Relaxed structures from a DFT study of these cases:
- B2H6 adsorbed on amorphous Si2N2O with 1.7 NH2, 3.4 OH and 3.4 NH per nm²
- the reaction O-H* + B2H6 → O-BH2* + BH3* + H2 (with further changes of bonds) on amorphous Si2N2O with 1.7 NH2, 3.4 OH and 3.4 NH per nm²
- the reaction N-H* + B2H6 → N-B2H5* + H2 on amorphous Si2N2O with 1.7 NH2, 3.4 OH and 3.4 NH per nm²

They can include metastable forms and reference structures, such as a clean host or a free molecule. Learned potentials proposed many of the starting structures, and made any amorphous part.

A slab (B2H28N38O18Si35), relaxed in r2SCAN+rVV10 with the first 43 atoms held:
121
Lattice="10.922 0 0 0.0679 10.7905 0 0 0 30" pbc="T T F"
H 0.708 9.594 6
H 10.115 7.177 6.79
N 0.896 10.101 6.853
H 7.608 5.787 6.981
H 4.85 7.588 7.139
H 3.106 3.447 7.18
H 0.412 4.178 7.15
H 6.426 8.573 7.28
H 3.903 5.499 7.486
H 7.761 3.693 7.649
O 9.733 1.228 7.785
H 4.053 0.94 7.923
N 7.094 8.241 7.956
Si 10.594 10.637 7.956
N 2.712 3.195 8.079
Si 4.576 6.609 8.206
Si 7.427 6.565 8.23
Si 10.137 7.73 8.165
N 9.49 9.339 8.226
N 7.232 0.273 8.261
Si 1.631 9.395 8.302
H 3.095 9.39 8.338
N 7.762 3.068 8.436
Si 1.142 3.917 8.402
H 6.286 0.528 8.525
Si 8.35 1.5 8.583
N 0.922 7.84 8.628
Si 3.59 1.934 8.909
Si 7.85 9.495 8.861
N 6.018 6.035 9.082
N 8.939 6.819 9.06
N 0.775 10.541 9.269
N 3.588 7.161 9.469
O 0.424 2.97 9.571
N 1.164 5.246 9.554
Si 1.85 6.815 9.665
O 4.874 2.335 9.835
O 2.588 1.441 10.069
Si 8.107 3.356 10.133
N 8.503 1.684 10.304
N 9.365 4.446 10.44
Si 9.002 6.091 10.548
Si 0.161 4.258 10.594
Si 1.456 0.441 10.608
N 7.655 9.657 10.609
Si 6.165 5.468 10.732
N 6.688 3.829 10.952
Si 3.831 7.175 11.19
Si 7.768 0.535 11.254
Si 5.575 2.562 11.282
O 10.338 6.604 11.291
N 2.101 7.256 11.347
O 2.45 10.036 11.269
N 7.525 6.308 11.398
O 4.798 5.892 11.501
N 0.425 1.038 11.883
N 6.267 1.105 11.963
O 4.379 8.371 12.149
Si 1.805 8.782 12.066
N 0.134 9.107 12.071
O 4.597 3.349 12.288
N 0.416 4.019 12.323
Si 7.959 9.208 12.316
N 8.795 10.727 12.537
Si 10.427 7.638 12.552
Si 10.463 10.611 12.683
Si 0.818 2.414 12.867
Si 8.01 6.417 13.045
N 8.829 7.919 12.973
N 2.441 2.222 13.319
Si 5.917 0.184 13.447
N 6.623 9.336 13.402
Si 3.67 3.365 13.575
Si 10.735 5.067 13.713
N 0.365 6.737 13.708
N 2.298 8.689 13.721
Si 3.973 8.982 13.665
N 8.981 5.156 13.767
N 4.304 10.691 13.757
O 3.175 4.825 14.053
O 10.888 2.144 14.259
N 6.893 6.475 14.317
O 10.719 10.465 14.31
Si 3.229 1.127 14.418
O 6.582 1.019 14.698
Si 6.431 8.105 14.687
O 6.724 3.739 14.798
Si 1.363 7.685 14.784
N 4.336 2.443 14.897
Si 7.697 5.035 14.996
N 4.769 8.212 14.954
N 0.637 4.548 15.134
Si 0.316 0.878 15.234
Si 6.007 2.391 15.379
Si 2.247 5.044 15.396
H 4.256 7.455 15.401
N 2.003 0.69 15.523
H 0.295 3.741 15.632
H 10.761 9.079 15.556
N 2.363 6.684 15.758
O 0.499 8.474 15.917
O 7.375 8.602 15.951
H 3.41 3.334 16.195
H 2.21 0.015 16.251
O 2.914 4.097 16.612
N 8.239 5.053 16.579
H 9.562 0.87 16.728
O 10.517 0.972 16.673
H 2.34 6.91 16.747
B 7.172 9.568 16.865
N 6.31 2.292 17.047
H 8.851 5.757 16.955
H 4.876 5.187 17.082
H 6.065 9.989 17.074
H 7.883 4.405 17.263
H 6.262 1.379 17.476
H 8.124 9.982 17.474
H 5.85 2.974 17.64
B 3.928 4.774 17.725
H 3.278 5.643 18.249
H 4.188 3.862 18.47

A slab (H24N38O18Si35), relaxed in r2SCAN+rVV10 with the first 43 atoms held:
115
Lattice="10.922 0 0 0.0679 10.7905 0 0 0 30" pbc="T T F"
H 0.708 9.594 6
H 10.115 7.177 6.79
N 0.896 10.101 6.853
H 7.608 5.787 6.981
H 4.85 7.588 7.139
H 3.106 3.447 7.18
H 0.412 4.178 7.15
H 6.426 8.573 7.28
H 3.903 5.499 7.486
H 7.761 3.693 7.649
O 9.733 1.228 7.785
H 4.053 0.94 7.923
N 7.094 8.241 7.956
Si 10.594 10.637 7.956
N 2.712 3.195 8.079
Si 4.576 6.609 8.206
Si 7.427 6.565 8.23
Si 10.137 7.73 8.165
N 9.49 9.339 8.226
N 7.232 0.273 8.261
Si 1.631 9.395 8.302
H 3.095 9.39 8.338
N 7.762 3.068 8.436
Si 1.142 3.917 8.402
H 6.286 0.528 8.525
Si 8.35 1.5 8.583
N 0.922 7.84 8.628
Si 3.59 1.934 8.909
Si 7.85 9.495 8.861
N 6.018 6.035 9.082
N 8.939 6.819 9.06
N 0.775 10.541 9.269
N 3.588 7.161 9.469
O 0.424 2.97 9.571
N 1.164 5.246 9.554
Si 1.85 6.815 9.665
O 4.874 2.335 9.835
O 2.588 1.441 10.069
Si 8.107 3.356 10.133
N 8.503 1.684 10.304
N 9.365 4.446 10.44
Si 9.002 6.091 10.548
Si 0.161 4.258 10.594
Si 1.458 0.44 10.608
N 7.651 9.657 10.614
Si 6.162 5.466 10.729
N 6.686 3.828 10.954
Si 3.834 7.177 11.188
Si 7.765 0.536 11.254
Si 5.567 2.565 11.289
O 10.337 6.606 11.29
N 2.103 7.256 11.347
O 2.451 10.036 11.27
N 7.522 6.31 11.388
O 4.796 5.891 11.498
N 0.43 1.041 11.883
N 6.265 1.107 11.965
O 4.39 8.375 12.141
Si 1.806 8.781 12.066
N 0.135 9.107 12.069
O 4.598 3.36 12.301
N 0.42 4.018 12.322
Si 7.957 9.213 12.328
Si 10.424 7.64 12.55
N 8.798 10.731 12.535
Si 10.465 10.612 12.676
Si 0.831 2.415 12.867
Si 7.999 6.417 13.031
N 8.825 7.916 12.973
N 2.449 2.228 13.327
N 6.637 9.342 13.433
Si 5.926 0.188 13.457
Si 3.677 3.374 13.601
Si 10.745 5.072 13.707
N 0.363 6.741 13.701
N 2.309 8.681 13.718
Si 3.986 8.979 13.659
N 8.982 5.154 13.752
N 4.312 10.688 13.759
O 3.172 4.822 14.101
O 10.902 2.145 14.264
N 6.875 6.457 14.295
O 10.726 10.466 14.303
Si 3.243 1.13 14.417
O 6.608 1.037 14.687
Si 6.446 8.105 14.719
Si 1.373 7.673 14.775
N 4.358 2.428 14.888
O 6.729 3.764 14.917
N 4.773 8.21 14.949
Si 7.714 5.059 14.983
Si 0.329 0.873 15.228
N 0.604 4.573 15.154
Si 6.006 2.376 15.391
H 4.244 7.465 15.398
N 2.013 0.677 15.52
H 0.327 3.687 15.545
Si 2.244 5.012 15.463
H 10.783 9.095 15.512
N 2.348 6.679 15.782
O 0.493 8.472 15.897
O 7.338 8.531 16.023
H 2.281 10.746 16.205
H 3.331 3.37 16.433
H 7.74 7.792 16.494
H 9.543 0.859 16.65
N 8.294 5.255 16.568
O 10.499 0.957 16.657
O 2.819 4.147 16.712
H 9.254 5.555 16.677
H 2.208 6.919 16.757
N 6.3 2.201 17.063
H 8.067 4.548 17.252
H 6.24 1.271 17.45
H 5.913 2.87 17.711

A slab (B2H28N38O18Si35), relaxed in r2SCAN+rVV10 with the first 43 atoms held:
121
Lattice="10.922 0 0 0.0679 10.7905 0 0 0 30" pbc="T T F"
H 0.708 9.594 6
H 10.115 7.177 6.79
N 0.896 10.101 6.853
H 7.608 5.787 6.981
H 4.85 7.588 7.139
H 3.106 3.447 7.18
H 0.412 4.178 7.15
H 6.426 8.573 7.28
H 3.903 5.499 7.486
H 7.761 3.693 7.649
O 9.733 1.228 7.785
H 4.053 0.94 7.923
N 7.094 8.241 7.956
Si 10.594 10.637 7.956
N 2.712 3.195 8.079
Si 4.576 6.609 8.206
Si 7.427 6.565 8.23
Si 10.137 7.73 8.165
N 9.49 9.339 8.226
N 7.232 0.273 8.261
Si 1.631 9.395 8.302
H 3.095 9.39 8.338
N 7.762 3.068 8.436
Si 1.142 3.917 8.402
H 6.286 0.528 8.525
Si 8.35 1.5 8.583
N 0.922 7.84 8.628
Si 3.59 1.934 8.909
Si 7.85 9.495 8.861
N 6.018 6.035 9.082
N 8.939 6.819 9.06
N 0.775 10.541 9.269
N 3.588 7.161 9.469
O 0.424 2.97 9.571
N 1.164 5.246 9.554
Si 1.85 6.815 9.665
O 4.874 2.335 9.835
O 2.588 1.441 10.069
Si 8.107 3.356 10.133
N 8.503 1.684 10.304
N 9.365 4.446 10.44
Si 9.002 6.091 10.548
Si 0.161 4.258 10.594
Si 1.459 0.438 10.609
N 7.656 9.653 10.61
Si 6.162 5.467 10.729
N 6.687 3.829 10.954
Si 3.832 7.176 11.19
Si 7.765 0.534 11.252
Si 5.566 2.566 11.289
O 10.333 6.612 11.291
N 2.101 7.256 11.347
O 2.449 10.033 11.273
N 7.523 6.312 11.39
O 4.796 5.89 11.498
N 0.434 1.039 11.887
N 6.261 1.101 11.953
Si 1.809 8.779 12.075
N 0.137 9.108 12.091
O 4.384 8.368 12.153
O 4.601 3.364 12.303
N 0.424 4.017 12.319
Si 7.957 9.206 12.32
N 8.797 10.725 12.533
Si 10.424 7.637 12.558
Si 10.464 10.617 12.685
Si 0.841 2.417 12.863
Si 7.998 6.409 13.033
N 8.825 7.913 12.987
N 2.457 2.229 13.331
Si 5.925 0.183 13.444
N 6.628 9.332 13.41
Si 3.685 3.375 13.61
N 8.977 5.141 13.75
Si 10.741 5.066 13.704
N 0.366 6.73 13.699
N 2.309 8.673 13.727
Si 3.984 8.976 13.672
N 4.313 10.685 13.763
O 3.166 4.816 14.117
O 10.904 2.158 14.257
N 6.874 6.46 14.299
O 10.715 10.49 14.32
Si 3.252 1.133 14.424
O 6.622 1.036 14.658
Si 6.439 8.107 14.714
Si 1.371 7.662 14.78
N 4.375 2.428 14.888
O 6.764 3.754 14.95
Si 7.723 5.07 14.998
N 4.774 8.218 14.972
Si 0.334 0.901 15.238
N 0.583 4.574 15.161
Si 6.025 2.362 15.396
H 4.257 7.463 15.418
H 10.871 9.18 15.427
N 2.016 0.682 15.521
H 0.327 3.671 15.531
Si 2.229 5 15.477
N 2.331 6.668 15.794
O 0.466 8.485 15.864
H 8.216 8.363 16.046
O 7.272 8.548 16.055
H 2.285 10.779 16.233
H 3.355 3.383 16.453
N 8.422 5.312 16.539
H 9.435 5.343 16.532
H 9.556 1.041 16.681
O 10.517 1.01 16.67
O 2.766 4.107 16.717
H 2.221 6.916 16.771
H 5.418 5.465 16.93
N 6.307 2.098 17.052
H 6.233 1.149 17.387
H 5.967 2.745 17.747
H 6.865 6.63 17.723
B 7.807 5.613 17.794
B 6.037 5.686 17.929
H 6.828 4.713 18.169
H 8.474 5.825 18.757
H 5.498 5.93 18.959
